Relaxed crystal structures

Bi2O3 (Pnma), relaxed in r2SCAN:
{"group": "Pnma", "cell": {"a": 14.998, "b": 4.316, "c": 5.689}, "sites": [["Bi", "4c", 0.0848, 0.25, 0.1871], ["Bi", "4c", 0.3322, 0.25, 0.2332], ["O", "4c", 0.1514, 0.25, 0.8665], ["O", "4c", 0.2067, 0.25, 0.3833], ["O", "4c", 0.4143, 0.25, 0.5596]]}

Bi2O3 (Cmc21), relaxed in r2SCAN:
{"group": "Cmc2_1", "cell": {"a": 4.346, "b": 15.078, "c": 5.814}, "sites": [["Bi", "4a", 0, 0.0907, 0.187], ["Bi", "4a", 0, 0.3347, 0.2438], ["O", "4a", 0, 0.1508, 0.8643], ["O", "4a", 0, 0.2072, 0.381], ["O", "4a", 0, 0.4023, 0.574]]}

Bi2O3 (P21/c), relaxed in r2SCAN:
{"group": "P2_1/n", "cell": {"a": 8.87, "b": 4.436, "c": 9.789, "beta": 74.45}, "sites": [["Bi", "4e", 0.5897, 0.8362, 0.3055], ["Bi", "4e", 0.1853, 0.3017, 0.4062], ["O", "4e", 0.6599, 0.3589, 0.2813], ["O", "4e", 0.2085, 0.2098, 0.1816], ["O", "4e", 0.9491, 0.3649, 0.3982]]}

Bi2O3 (R3), relaxed in r2SCAN:
{"group": "R3", "cell": {"a": 16.323, "c": 4.403}, "sites": [["Bi", "9b", 0.3475, 0.5367, 0.9167], ["Bi", "9b", 0.1661, 0.3869, 0.3833], ["O", "9b", 0.4145, 0.4602, -0.0081], ["O", "9b", 0.2046, 0.4268, 0.8943], ["O", "9b", 0.3006, 0.508, 0.4006]]}

Bi2O3 (I4/m), no spin, relaxed in r2SCAN:
{"group": "I4/m", "cell": {"a": 16.369, "c": 4.4}, "sites": [["Bi", "8h", 0.2049, 0.6463, 0], ["Bi", "8h", 0.2419, 0.4317, 0], ["O", "8h", 0.1615, 0.5279, 0], ["O", "8h", 0.0986, 0.7181, 0], ["O", "8h", 0.1669, 0.3276, 0]]}

Bi2O3 (Pmn21), relaxed in r2SCAN:
{"group": "Pmn2_1", "cell": {"a": 4.355, "b": 7.828, "c": 5.797}, "sites": [["Bi", "2a", 0, 0.691, 0.187], ["Bi", "2a", 0, 0.1604, 0.2469], ["O", "2a", 0, 0.8035, 0.8618], ["O", "2a", 0, 0.9145, 0.383], ["O", "2a", 0, 0.2823, 0.583]]}

Bi2O3 (Pnnm), no spin, relaxed in r2SCAN:
{"group": "Pnnm", "cell": {"a": 14.95, "b": 5.872, "c": 4.369}, "sites": [["Bi", "4g", 0.091, 0.2581, 0], ["Bi", "4g", 0.34, 0.3169, 0], ["O", "4g", 0.1364, 0.9216, 0], ["O", "4g", 0.2105, 0.4423, 0], ["O", "4g", 0.3951, 0.6562, 0]]}

Bi2O3 (Ama2), relaxed in r2SCAN:
{"group": "Ama2", "cell": {"a": 4.369, "b": 16.032, "c": 5.731}, "sites": [["Bi", "4b", 0.25, 0.1006, 0.187], ["Bi", "4b", 0.25, 0.3325, 0.2366], ["O", "4b", 0.25, 0.1515, 0.8536], ["O", "4b", 0.25, 0.2131, 0.3741], ["O", "4b", 0.25, 0.3946, 0.5734]]}

Bi2O3 (Ama2), no spin, relaxed in r2SCAN:
{"group": "Ama2", "cell": {"a": 4.369, "b": 16.029, "c": 5.732}, "sites": [["Bi", "4b", 0.25, 0.1005, 0], ["Bi", "4b", 0.25, 0.3324, 0.0497], ["O", "4b", 0.25, 0.1516, 0.6667], ["O", "4b", 0.25, 0.213, 0.1873], ["O", "4b", 0.25, 0.3946, 0.3864]]}

Bi2O3 (Pnma), no spin, relaxed in r2SCAN:
{"group": "Pnma", "cell": {"a": 14.998, "b": 4.316, "c": 5.689}, "sites": [["Bi", "4c", 0.0848, 0.25, 0.8131], ["Bi", "4c", 0.3322, 0.25, 0.767], ["O", "4c", 0.2067, 0.25, 0.617], ["O", "4c", 0.1513, 0.25, 0.1338], ["O", "4c", 0.4143, 0.25, 0.4406]]}
